Relaxed structures from a DFT study of interstitial H at the Σ5 (210)[001] symmetric tilt grain boundary in CsCl-type RuAl

They can include metastable forms and reference structures, such as a clean host or a free molecule. Learned potentials proposed many of the starting structures, and made any amorphous part.

A periodic cell (Al102HRu102), relaxed in r2SCAN with the first 36 atoms held:
205
Lattice="8.9491 0 0 0 13.3405 0 0 0 23.1187" pbc="T T T"
Al 1.492 8.792 0.239
Al 4.475 8.792 0.239
Al 7.458 8.792 0.239
Ru 0 10.866 0.193
Ru 2.983 10.866 0.193
Ru 5.966 10.866 0.193
Al 1.492 2.019 0.323
Al 4.475 2.019 0.323
Al 7.458 2.019 0.323
Ru 0 4.009 0.529
Ru 2.983 4.009 0.529
Ru 5.966 4.009 0.529
Al 1.492 5.805 1.626
Al 4.475 5.805 1.626
Al 7.458 5.805 1.626
Al 1.492 12.457 1.63
Al 4.475 12.457 1.63
Al 7.458 12.457 1.63
Ru 0 7.885 1.984
Ru 2.983 7.885 1.984
Ru 5.966 7.885 1.984
Al 1.492 3.628 21.249
Al 4.475 3.628 21.249
Al 7.458 3.628 21.249
Ru 0 8.159 21.508
Ru 2.983 8.159 21.508
Ru 5.966 8.159 21.508
Ru 0 1.497 21.608
Ru 2.983 1.497 21.608
Ru 5.966 1.497 21.608
Al 1.492 12.789 22.153
Al 4.475 12.789 22.153
Al 7.458 12.789 22.153
Ru 1.492 6.187 22.344
Ru 4.475 6.187 22.344
Ru 7.458 6.187 22.344
Ru 0 1.168 2.052
Ru 2.983 1.169 2.053
Ru 5.966 1.168 2.053
Al 1.491 3.221 2.712
Al 4.475 3.221 2.712
Al 7.458 3.221 2.712
Al 1.492 9.863 2.735
Al 4.475 9.863 2.736
Al 7.458 9.863 2.735
Ru 0 5.17 3.465
Ru 2.983 5.17 3.465
Ru 5.966 5.17 3.465
Ru 0 11.8 3.462
Ru 2.983 11.801 3.463
Ru 5.966 11.801 3.463
Al 1.49 0.496 4.095
Al 4.475 0.495 4.097
Al 7.459 0.496 4.095
Al 1.491 7.206 4.058
Al 4.475 7.207 4.057
Al 7.458 7.206 4.058
Ru 0 2.495 4.705
Ru 2.982 2.495 4.703
Ru 5.968 2.495 4.703
Ru 0.001 9.176 4.722
Ru 2.982 9.176 4.722
Ru 5.968 9.176 4.722
Al 1.491 4.467 5.448
Al 4.475 4.466 5.447
Al 7.458 4.467 5.448
Al 1.491 11.119 5.52
Al 4.475 11.118 5.519
Al 7.459 11.119 5.52
Ru 2.982 6.515 6.05
Ru 0 6.514 6.051
Ru 5.966 6.515 6.05
Ru 0 13.141 6.082
Ru 2.98 13.14 6.079
Ru 5.97 13.14 6.08
Al 1.488 1.827 6.698
Al 4.475 1.827 6.69
Al 7.461 1.827 6.698
Al 1.488 8.504 6.704
Al 4.475 8.505 6.699
Al 7.461 8.504 6.704
Ru 0 3.806 7.435
Ru 2.983 3.804 7.434
Ru 5.966 3.804 7.434
Ru 2.981 10.41 7.547
Ru 5.969 10.41 7.547
Ru 0 10.418 7.553
Al 1.491 5.827 7.965
Al 4.474 5.827 7.961
Al 7.459 5.827 7.965
Al 4.475 12.488 8.032
Al 1.482 12.486 8.051
Al 7.468 12.486 8.051
Ru 0 1.178 8.732
Ru 2.988 1.178 8.713
Ru 5.962 1.178 8.713
Ru 0 7.791 8.812
Ru 2.984 7.792 8.798
Ru 5.965 7.792 8.798
Al 1.49 3.099 9.454
Al 4.475 3.092 9.457
Al 7.46 3.099 9.454
Al 1.486 9.724 9.659
Al 4.475 9.724 9.657
Al 7.463 9.725 9.659
Ru 2.987 5.186 9.945
Ru 5.963 5.186 9.945
Ru 0.001 5.193 9.951
Ru 2.989 11.851 10.049
Ru 5.96 11.852 10.05
Ru 0 11.862 10.118
Al 1.519 0.583 10.578
Al 4.475 0.559 10.589
Al 7.431 0.583 10.578
Ru 1.506 7.163 10.783
Ru 4.474 7.167 10.778
Ru 7.441 7.163 10.783
Ru -0.001 2.494 11.763
Ru 2.984 2.474 11.753
Ru 5.964 2.474 11.753
Al 1.497 4.557 11.797
Al 4.475 4.552 11.8
Al 7.452 4.557 11.797
H 8.948 12.604 11.773
Al 1.554 11.258 11.888
Al 4.474 11.305 11.883
Al 7.395 11.258 11.888
Ru -0.001 9.316 12.097
Ru 2.998 9.289 12.099
Ru 5.95 9.289 12.099
Al 1.495 0.882 13.192
Al 4.474 0.876 13.19
Al 7.453 0.882 13.192
Al 1.487 7.518 13.193
Al 4.475 7.502 13.199
Al 7.462 7.518 13.194
Ru 0 5.442 13.549
Ru 2.982 5.443 13.555
Ru 5.967 5.443 13.555
Ru 0 12.143 13.573
Ru 2.987 12.164 13.614
Ru 5.961 12.164 13.615
Al 1.489 3.467 14.293
Al 4.474 3.468 14.299
Al 7.46 3.467 14.293
Al 1.492 10.106 14.287
Al 4.474 10.108 14.283
Al 7.457 10.106 14.287
Ru -0.001 1.53 15.018
Ru 2.982 1.532 15.027
Ru 5.965 1.532 15.026
Ru 0 8.161 15.031
Ru 2.983 8.161 15.029
Ru 5.966 8.161 15.03
Al 1.49 6.128 15.626
Al 4.475 6.127 15.628
Al 7.459 6.128 15.626
Al 1.486 12.834 15.65
Al 7.462 12.834 15.65
Al 4.474 12.839 15.662
Ru 0.001 4.159 16.284
Ru 2.982 4.159 16.284
Ru 5.967 4.159 16.284
Ru 0 10.845 16.268
Ru 2.983 10.843 16.269
Ru 5.966 10.843 16.269
Al 1.491 8.873 17.013
Al 4.475 8.873 17.013
Al 7.458 8.873 17.013
Al 1.489 2.221 17.083
Al 4.475 2.222 17.086
Al 7.46 2.221 17.083
Ru 0 0.198 17.637
Ru 2.981 0.199 17.638
Ru 5.968 0.199 17.638
Ru 0 6.826 17.617
Ru 2.983 6.826 17.616
Ru 5.966 6.826 17.616
Al 1.492 4.837 18.264
Al 4.475 4.837 18.264
Al 7.458 4.837 18.264
Al 1.492 11.516 18.262
Al 4.475 11.516 18.261
Al 7.457 11.516 18.261
Ru 0 9.539 19.001
Ru 2.983 9.539 19.001
Ru 5.966 9.539 19.001
Ru 0 2.936 19.114
Ru 2.983 2.936 19.114
Ru 5.967 2.936 19.114
Al 1.492 7.514 19.528
Al 4.475 7.514 19.528
Al 7.458 7.514 19.528
Al 1.491 0.854 19.598
Al 4.475 0.853 19.596
Al 7.458 0.854 19.598
Ru 0 12.17 20.287
Ru 2.983 12.17 20.286
Ru 5.966 12.17 20.286
Ru 0 5.55 20.365
Ru 2.983 5.55 20.365
Ru 5.966 5.55 20.365
Al 1.492 10.255 21.022
Al 4.475 10.255 21.022
Al 7.458 10.255 21.022

A periodic cell (Al102HRu102), relaxed in r2SCAN with the first 36 atoms held:
205
Lattice="8.9491 0 0 0 13.3405 0 0 0 23.1187" pbc="T T T"
Al 1.492 8.792 0.239
Al 4.475 8.792 0.239
Al 7.458 8.792 0.239
Ru 0 10.866 0.193
Ru 2.983 10.866 0.193
Ru 5.966 10.866 0.193
Al 1.492 2.019 0.323
Al 4.475 2.019 0.323
Al 7.458 2.019 0.323
Ru 0 4.009 0.529
Ru 2.983 4.009 0.529
Ru 5.966 4.009 0.529
Al 1.492 5.805 1.626
Al 4.475 5.805 1.626
Al 7.458 5.805 1.626
Al 1.492 12.457 1.63
Al 4.475 12.457 1.63
Al 7.458 12.457 1.63
Ru 0 7.885 1.984
Ru 2.983 7.885 1.984
Ru 5.966 7.885 1.984
Al 1.492 3.628 21.249
Al 4.475 3.628 21.249
Al 7.458 3.628 21.249
Ru 0 8.159 21.508
Ru 2.983 8.159 21.508
Ru 5.966 8.159 21.508
Ru 0 1.497 21.608
Ru 2.983 1.497 21.608
Ru 5.966 1.497 21.608
Al 1.492 12.789 22.153
Al 4.475 12.789 22.153
Al 7.458 12.789 22.153
Ru 1.492 6.187 22.344
Ru 4.475 6.187 22.344
Ru 7.458 6.187 22.344
Ru 5.966 1.166 2.05
Ru 0 1.167 2.05
Ru 2.983 1.167 2.05
Al 1.492 3.217 2.713
Al 4.475 3.218 2.713
Al 7.458 3.218 2.713
Al 1.492 9.857 2.742
Al 4.475 9.857 2.742
Al 7.458 9.857 2.742
Ru 0.001 5.165 3.465
Ru 2.983 5.165 3.465
Ru 5.966 5.165 3.465
Ru -0.001 11.795 3.458
Ru 2.984 11.795 3.458
Ru 5.966 11.795 3.457
Al 1.492 0.491 4.091
Al 4.477 0.492 4.091
Al 7.456 0.492 4.091
Al 1.492 7.202 4.058
Al 4.474 7.2 4.058
Al 7.458 7.2 4.058
Ru 0 2.487 4.705
Ru 2.984 2.487 4.705
Ru 5.967 2.487 4.705
Ru 2.985 9.166 4.728
Ru 5.967 9.163 4.726
Ru 8.948 9.166 4.728
Al 1.492 4.455 5.449
Al 4.475 4.454 5.449
Al 7.458 4.454 5.449
Al 1.492 11.113 5.5
Al 4.488 11.112 5.508
Al 7.446 11.112 5.508
Ru 2.984 6.498 6.05
Ru 5.966 6.497 6.051
Ru 8.948 6.498 6.05
Ru 2.986 13.132 6.07
Ru 5.967 13.135 6.078
Ru 8.947 13.132 6.07
Al 1.492 1.819 6.698
Al 4.475 1.816 6.701
Al 7.458 1.816 6.701
Al 1.492 8.473 6.702
Al 4.481 8.475 6.708
Al 7.451 8.475 6.708
Ru 0 3.793 7.438
Ru 2.983 3.793 7.438
Ru 5.966 3.791 7.437
Ru 3.01 10.396 7.533
Ru 8.922 10.396 7.533
Ru 5.966 10.393 7.57
Al 1.492 5.818 7.967
Al 4.476 5.817 7.967
Al 7.456 5.817 7.967
Al 4.471 12.488 8.036
Al 7.462 12.488 8.036
Al 1.492 12.563 8.025
H 1.492 10.644 8.252
Ru 2.989 1.17 8.733
Ru 5.966 1.157 8.73
Ru 8.944 1.17 8.733
Ru 0 7.769 8.819
Ru 2.983 7.769 8.819
Ru 5.966 7.781 8.82
Al 1.492 3.076 9.46
Al 4.482 3.075 9.462
Al 7.451 3.075 9.462
Al 4.465 9.694 9.707
Al 7.468 9.694 9.707
Ru 2.986 5.163 9.946
Ru 5.967 5.17 9.946
Ru 8.947 5.163 9.946
Al 1.492 9.599 9.862
Ru 5.966 11.824 10.034
Ru 0.001 11.832 10.053
Ru 2.983 11.831 10.053
Al 1.492 0.544 10.597
Al 4.475 0.535 10.599
Al 7.458 0.535 10.599
Ru 1.49 7.098 10.823
Ru 4.474 7.129 10.799
Ru 7.458 7.129 10.799
Ru 2.984 2.465 11.748
Ru 5.966 2.465 11.749
Ru 8.947 2.465 11.748
Al 1.492 4.528 11.8
Al 4.477 4.539 11.801
Al 7.456 4.539 11.801
Al 1.492 11.339 11.899
Al 4.482 11.332 11.886
Al 7.451 11.332 11.886
Ru 5.966 9.333 12.086
Ru 2.99 9.351 12.11
Ru 8.941 9.351 12.11
Al 1.491 0.886 13.194
Al 4.474 0.888 13.195
Al 7.458 0.888 13.195
Al 4.472 7.54 13.191
Al 7.461 7.54 13.191
Al 1.492 7.55 13.197
Ru 0.003 5.46 13.539
Ru 2.981 5.46 13.539
Ru 5.966 5.46 13.544
Ru 2.987 12.179 13.619
Ru 5.966 12.181 13.619
Ru 8.945 12.179 13.62
Al 1.492 3.484 14.304
Al 4.474 3.485 14.303
Al 7.459 3.485 14.303
Al 1.492 10.128 14.282
Al 4.476 10.127 14.28
Al 7.456 10.127 14.28
Ru 0 1.547 15.028
Ru 2.982 1.547 15.028
Ru 5.966 1.547 15.028
Ru 0 8.178 15.034
Ru 2.984 8.178 15.034
Ru 5.966 8.177 15.029
Al 1.492 6.141 15.619
Al 4.474 6.141 15.618
Al 7.459 6.141 15.618
Al 1.491 12.85 15.659
Al 4.474 12.851 15.661
Al 7.458 12.851 15.661
Ru 0.001 4.175 16.285
Ru 2.984 4.175 16.285
Ru 5.967 4.174 16.285
Ru 0 10.854 16.272
Ru 2.983 10.854 16.271
Ru 5.966 10.854 16.27
Al 1.492 8.884 17.015
Al 4.476 8.884 17.014
Al 7.457 8.884 17.014
Al 1.492 2.233 17.085
Al 4.475 2.233 17.085
Al 7.458 2.233 17.085
Ru 0 0.209 17.641
Ru 2.982 0.209 17.641
Ru 5.966 0.209 17.642
Ru 0.001 6.835 17.615
Ru 2.984 6.835 17.615
Ru 5.967 6.836 17.613
Al 1.492 4.846 18.264
Al 4.476 4.846 18.264
Al 7.458 4.846 18.264
Al 1.492 11.524 18.262
Al 4.475 11.524 18.262
Al 7.458 11.524 18.262
Ru 0 9.546 19.002
Ru 2.984 9.545 19.002
Ru 5.967 9.546 19.002
Ru 0.001 2.943 19.114
Ru 2.984 2.943 19.114
Ru 5.967 2.943 19.114
Al 1.492 7.519 19.528
Al 4.475 7.519 19.527
Al 7.458 7.519 19.527
Al 1.492 0.86 19.599
Al 4.475 0.86 19.599
Al 7.458 0.86 19.599
Ru 0.001 12.174 20.287
Ru 2.983 12.174 20.286
Ru 5.966 12.174 20.286
Ru 0 5.553 20.364
Ru 2.983 5.553 20.364
Ru 5.966 5.554 20.364
Al 1.492 10.257 21.024
Al 4.475 10.257 21.024
Al 7.458 10.257 21.024

A periodic cell (Al102HRu102), relaxed in r2SCAN with the first 36 atoms held:
205
Lattice="8.9491 0 0 0 13.3405 0 0 0 23.1187" pbc="T T T"
Al 1.492 8.792 0.239
Al 4.475 8.792 0.239
Al 7.458 8.792 0.239
Ru 0 10.866 0.193
Ru 2.983 10.866 0.193
Ru 5.966 10.866 0.193
Al 1.492 2.019 0.323
Al 4.475 2.019 0.323
Al 7.458 2.019 0.323
Ru 0 4.009 0.529
Ru 2.983 4.009 0.529
Ru 5.966 4.009 0.529
Al 1.492 5.805 1.626
Al 4.475 5.805 1.626
Al 7.458 5.805 1.626
Al 1.492 12.457 1.63
Al 4.475 12.457 1.63
Al 7.458 12.457 1.63
Ru 0 7.885 1.984
Ru 2.983 7.885 1.984
Ru 5.966 7.885 1.984
Al 1.492 3.628 21.249
Al 4.475 3.628 21.249
Al 7.458 3.628 21.249
Ru 0 8.159 21.508
Ru 2.983 8.159 21.508
Ru 5.966 8.159 21.508
Ru 0 1.497 21.608
Ru 2.983 1.497 21.608
Ru 5.966 1.497 21.608
Al 1.492 12.789 22.153
Al 4.475 12.789 22.153
Al 7.458 12.789 22.153
Ru 1.492 6.187 22.344
Ru 4.475 6.187 22.344
Ru 7.458 6.187 22.344
Ru 0 1.164 2.048
Ru 2.983 1.164 2.048
Ru 5.966 1.164 2.048
Al 1.492 3.216 2.712
Al 4.475 3.216 2.712
Al 7.458 3.216 2.711
Al 1.492 9.854 2.74
Al 4.475 9.855 2.74
Al 7.458 9.855 2.74
Ru 0 5.163 3.464
Ru 2.983 5.163 3.464
Ru 5.966 5.163 3.464
Ru 0 11.788 3.458
Ru 2.983 11.789 3.459
Ru 5.966 11.789 3.459
Al 1.492 0.487 4.087
Al 4.475 0.487 4.087
Al 7.457 0.487 4.087
Al 1.492 7.193 4.061
Al 4.475 7.193 4.061
Al 7.457 7.193 4.061
Ru 0 2.482 4.7
Ru 2.983 2.482 4.7
Ru 5.967 2.482 4.7
Ru 0.001 9.158 4.725
Ru 2.983 9.158 4.726
Ru 5.967 9.158 4.726
Al 1.492 4.452 5.446
Al 4.475 4.451 5.446
Al 7.457 4.452 5.446
Al 1.492 11.093 5.517
Al 4.475 11.094 5.517
Al 7.458 11.093 5.517
Ru 0 6.493 6.057
Ru 2.984 6.493 6.058
Ru 5.965 6.493 6.058
Ru 0.001 13.117 6.061
Ru 2.983 13.118 6.064
Ru 5.967 13.118 6.064
Al 1.492 1.804 6.687
Al 4.475 1.806 6.685
Al 7.458 1.804 6.687
Al 1.492 8.476 6.709
Al 4.475 8.477 6.709
Al 7.457 8.476 6.709
Ru 0 3.783 7.429
Ru 2.983 3.782 7.43
Ru 5.966 3.782 7.43
Ru 0 10.378 7.549
Ru 2.983 10.378 7.548
Ru 5.967 10.378 7.548
Al 1.492 5.803 7.974
Al 4.475 5.802 7.979
Al 7.457 5.803 7.974
Al 1.491 12.46 8.021
Al 4.475 12.46 8.02
Al 7.459 12.46 8.021
Ru 0 1.137 8.691
Ru 2.989 1.14 8.698
Ru 5.961 1.14 8.698
Ru 0 7.765 8.819
Ru 2.982 7.765 8.819
Ru 5.967 7.765 8.819
Al 1.494 3.054 9.435
Al 4.475 3.062 9.443
Al 7.455 3.054 9.435
Al 1.492 9.686 9.689
Al 4.475 9.683 9.688
Al 7.458 9.686 9.689
Ru 0.001 5.153 9.954
Ru 2.978 5.152 9.959
Ru 5.972 5.152 9.959
Ru 0 11.812 10.036
Ru 2.987 11.813 10.03
Ru 5.963 11.813 10.03
Al 1.502 0.506 10.555
Al 4.475 0.522 10.574
Al 7.448 0.506 10.555
Ru 1.489 7.116 10.801
Ru 4.474 7.115 10.799
Ru 7.459 7.116 10.801
Ru 0 2.363 11.598
Ru 2.982 2.432 11.687
Ru 5.967 2.431 11.687
Al 1.474 4.488 11.812
Al 4.475 4.507 11.805
Al 7.476 4.488 11.812
Al 1.499 11.318 11.876
Al 4.475 11.316 11.876
Al 7.45 11.318 11.876
Ru 0 9.335 12.08
Ru 2.984 9.329 12.08
Ru 5.964 9.329 12.08
Al 1.547 0.863 13.161
Al 4.474 0.893 13.178
Al 7.402 0.864 13.161
Al 4.475 7.544 13.188
Al 1.493 7.555 13.189
Al 7.457 7.555 13.189
H 8.948 2.348 13.439
Ru 0 5.496 13.542
Ru 2.98 5.465 13.532
Ru 5.971 5.465 13.533
Ru 0 12.196 13.588
Ru 2.991 12.167 13.612
Ru 5.958 12.167 13.612
Al 4.475 3.505 14.333
Al 1.488 10.136 14.272
Al 4.475 10.125 14.273
Al 7.461 10.136 14.272
Al 1.529 3.541 14.386
Al 7.421 3.541 14.387
Ru 0 1.559 14.987
Ru 2.985 1.554 15.019
Ru 5.964 1.555 15.019
Ru 0 8.196 15.034
Ru 2.983 8.188 15.028
Ru 5.966 8.188 15.028
Al 1.496 6.158 15.622
Al 4.475 6.156 15.613
Al 7.454 6.158 15.622
Al 1.492 12.855 15.647
Al 7.457 12.855 15.647
Al 4.474 12.856 15.654
Ru 0.001 4.197 16.299
Ru 2.996 4.194 16.316
Ru 5.954 4.194 16.316
Ru 0 10.866 16.262
Ru 2.983 10.86 16.266
Ru 5.966 10.86 16.266
Al 1.493 8.893 17.014
Al 4.475 8.892 17.013
Al 7.457 8.893 17.014
Al 1.49 2.242 17.078
Al 4.475 2.236 17.086
Al 7.46 2.242 17.078
Ru 0 0.22 17.63
Ru 2.981 0.216 17.635
Ru 5.968 0.216 17.635
Ru 0 6.849 17.616
Ru 2.985 6.847 17.616
Ru 5.965 6.847 17.616
Al 1.492 4.858 18.277
Al 4.475 4.86 18.29
Al 7.459 4.858 18.277
Al 1.492 11.533 18.257
Al 4.475 11.532 18.258
Al 7.458 11.533 18.257
Ru 0 9.554 19.001
Ru 2.984 9.554 19.002
Ru 5.966 9.554 19.002
Ru 0.001 2.947 19.113
Ru 2.982 2.946 19.116
Ru 5.968 2.946 19.116
Al 1.492 7.527 19.527
Al 4.475 7.528 19.529
Al 7.458 7.527 19.527
Al 1.491 0.863 19.595
Al 4.475 0.863 19.595
Al 7.458 0.864 19.595
Ru 0.001 12.177 20.284
Ru 2.983 12.177 20.285
Ru 5.967 12.177 20.285
Ru 0 5.558 20.366
Ru 2.982 5.558 20.368
Ru 5.968 5.558 20.368
Al 1.492 10.259 21.024
Al 4.475 10.259 21.025
Al 7.458 10.259 21.024

A periodic cell (Al102HRu102), relaxed in r2SCAN with the first 36 atoms held:
205
Lattice="8.9491 0 0 0 13.3405 0 0 0 23.1187" pbc="T T T"
Al 1.492 8.792 0.239
Al 4.475 8.792 0.239
Al 7.458 8.792 0.239
Ru 0 10.866 0.193
Ru 2.983 10.866 0.193
Ru 5.966 10.866 0.193
Al 1.492 2.019 0.323
Al 4.475 2.019 0.323
Al 7.458 2.019 0.323
Ru 0 4.009 0.529
Ru 2.983 4.009 0.529
Ru 5.966 4.009 0.529
Al 1.492 5.805 1.626
Al 4.475 5.805 1.626
Al 7.458 5.805 1.626
Al 1.492 12.457 1.63
Al 4.475 12.457 1.63
Al 7.458 12.457 1.63
Ru 0 7.885 1.984
Ru 2.983 7.885 1.984
Ru 5.966 7.885 1.984
Al 1.492 3.628 21.249
Al 4.475 3.628 21.249
Al 7.458 3.628 21.249
Ru 0 8.159 21.508
Ru 2.983 8.159 21.508
Ru 5.966 8.159 21.508
Ru 0 1.497 21.608
Ru 2.983 1.497 21.608
Ru 5.966 1.497 21.608
Al 1.492 12.789 22.153
Al 4.475 12.789 22.153
Al 7.458 12.789 22.153
Ru 1.492 6.187 22.344
Ru 4.475 6.187 22.344
Ru 7.458 6.187 22.344
Ru 0 1.166 2.05
Ru 2.983 1.166 2.05
Ru 5.966 1.166 2.05
Al 1.492 3.218 2.711
Al 4.475 3.218 2.711
Al 7.458 3.218 2.711
Al 1.492 9.861 2.735
Al 4.475 9.861 2.735
Al 7.458 9.861 2.735
Ru 0.001 5.166 3.462
Ru 2.983 5.166 3.462
Ru 5.966 5.166 3.462
Ru 0 11.795 3.46
Ru 2.983 11.795 3.46
Ru 5.966 11.795 3.46
Al 1.492 0.49 4.091
Al 4.474 0.491 4.091
Al 7.458 0.491 4.091
Al 1.492 7.2 4.056
Al 4.474 7.2 4.056
Al 7.458 7.2 4.056
Ru 0.001 2.487 4.701
Ru 2.983 2.487 4.701
Ru 5.966 2.487 4.7
Ru 0.001 9.168 4.719
Ru 2.983 9.168 4.719
Ru 5.966 9.168 4.719
Al 1.491 4.457 5.442
Al 4.475 4.458 5.441
Al 7.458 4.458 5.44
Al 1.492 11.106 5.517
Al 4.475 11.106 5.517
Al 7.458 11.106 5.517
Ru 0 6.503 6.048
Ru 2.982 6.503 6.048
Ru 5.965 6.504 6.046
Ru 0 13.129 6.072
Ru 2.983 13.129 6.072
Ru 5.966 13.128 6.071
Al 1.492 1.813 6.694
Al 4.474 1.813 6.691
Al 7.458 1.813 6.691
Al 1.491 8.49 6.698
Al 4.474 8.49 6.697
Al 7.457 8.49 6.697
Ru 2.985 3.793 7.425
Ru 5.966 3.793 7.424
Ru 8.946 3.793 7.425
Ru 0 10.392 7.546
Ru 2.983 10.392 7.546
Ru 5.966 10.391 7.546
Al 1.491 5.814 7.961
Al 4.476 5.816 7.958
Al 7.456 5.816 7.958
Al 1.492 12.474 8.031
Al 4.474 12.473 8.03
Al 7.458 12.473 8.03
Ru 2.986 1.16 8.716
Ru 5.966 1.157 8.71
Ru 8.947 1.16 8.716
Ru 2.983 7.779 8.799
Ru 5.965 7.78 8.801
Ru 8.948 7.779 8.8
Al 1.492 3.085 9.424
Al 4.482 3.081 9.434
Al 7.45 3.081 9.434
Al 1.491 9.706 9.676
Al 4.473 9.701 9.679
Al 7.458 9.701 9.679
Ru 2.989 5.173 9.941
Ru 5.966 5.176 9.941
Ru 8.944 5.173 9.94
Ru 2.985 11.826 10.043
Ru 5.966 11.823 10.041
Ru 8.947 11.826 10.043
Al 1.492 0.517 10.562
Al 4.486 0.522 10.574
Al 7.447 0.522 10.574
Ru 4.476 7.148 10.783
Ru 7.455 7.148 10.783
Ru 1.491 7.16 10.78
Ru 8.929 2.45 11.709
Ru 3.001 2.45 11.709
Ru 5.965 2.457 11.728
Al 4.481 4.549 11.798
Al 7.451 4.549 11.798
Al 1.491 4.624 11.795
Al 1.491 11.314 11.882
Al 4.475 11.31 11.88
Al 7.456 11.31 11.88
Ru 0.001 9.321 12.087
Ru 2.981 9.321 12.087
Ru 5.965 9.321 12.088
H 1.491 2.777 12.433
Al 1.491 0.828 13.199
Al 4.479 0.873 13.185
Al 7.452 0.873 13.185
Al 1.491 7.524 13.19
Al 4.474 7.531 13.188
Al 7.458 7.531 13.188
Ru 2.989 5.447 13.561
Ru 8.943 5.447 13.561
Ru 5.966 5.454 13.551
Ru 2.987 12.16 13.611
Ru 5.965 12.166 13.608
Ru 8.944 12.16 13.611
Al 4.48 3.486 14.33
Al 7.452 3.486 14.33
Al 1.491 10.115 14.275
Al 4.476 10.116 14.276
Al 7.455 10.116 14.276
Al 1.491 3.533 14.434
Ru 0.001 1.546 15.012
Ru 2.981 1.546 15.012
Ru 5.965 1.54 15.02
Ru -0.001 8.172 15.028
Ru 2.983 8.172 15.028
Ru 5.966 8.174 15.027
Al 1.492 6.145 15.636
Al 4.48 6.145 15.63
Al 7.452 6.145 15.63
Al 1.491 12.843 15.658
Al 4.474 12.845 15.654
Al 7.457 12.845 15.654
Ru 2.998 4.181 16.32
Ru 5.966 4.173 16.302
Ru 8.935 4.181 16.32
Ru 0 10.848 16.267
Ru 2.983 10.848 16.267
Ru 5.966 10.849 16.267
Al 1.492 8.879 17.012
Al 4.475 8.88 17.013
Al 7.457 8.88 17.013
Al 1.491 2.232 17.084
Al 4.476 2.226 17.083
Al 7.456 2.226 17.083
Ru -0.001 0.207 17.635
Ru 2.983 0.207 17.635
Ru 5.966 0.205 17.638
Ru 2.985 6.837 17.621
Ru 5.966 6.838 17.621
Ru 8.948 6.837 17.621
Al 1.492 4.848 18.28
Al 4.483 4.848 18.285
Al 7.45 4.848 18.285
Al 1.491 11.524 18.259
Al 4.474 11.523 18.259
Al 7.458 11.523 18.259
Ru 0.001 9.547 19.001
Ru 2.983 9.547 19.001
Ru 5.966 9.547 19.001
Ru 0 2.94 19.117
Ru 2.984 2.94 19.117
Ru 5.966 2.936 19.117
Al 1.492 7.522 19.53
Al 4.475 7.523 19.53
Al 7.458 7.523 19.53
Al 1.492 0.858 19.596
Al 4.474 0.856 19.597
Al 7.458 0.856 19.597
Ru 0.001 12.174 20.285
Ru 2.983 12.174 20.285
Ru 5.966 12.173 20.286
Ru 0 5.554 20.368
Ru 2.983 5.554 20.368
Ru 5.966 5.555 20.369
Al 1.492 10.257 21.023
Al 4.475 10.257 21.023
Al 7.458 10.257 21.023
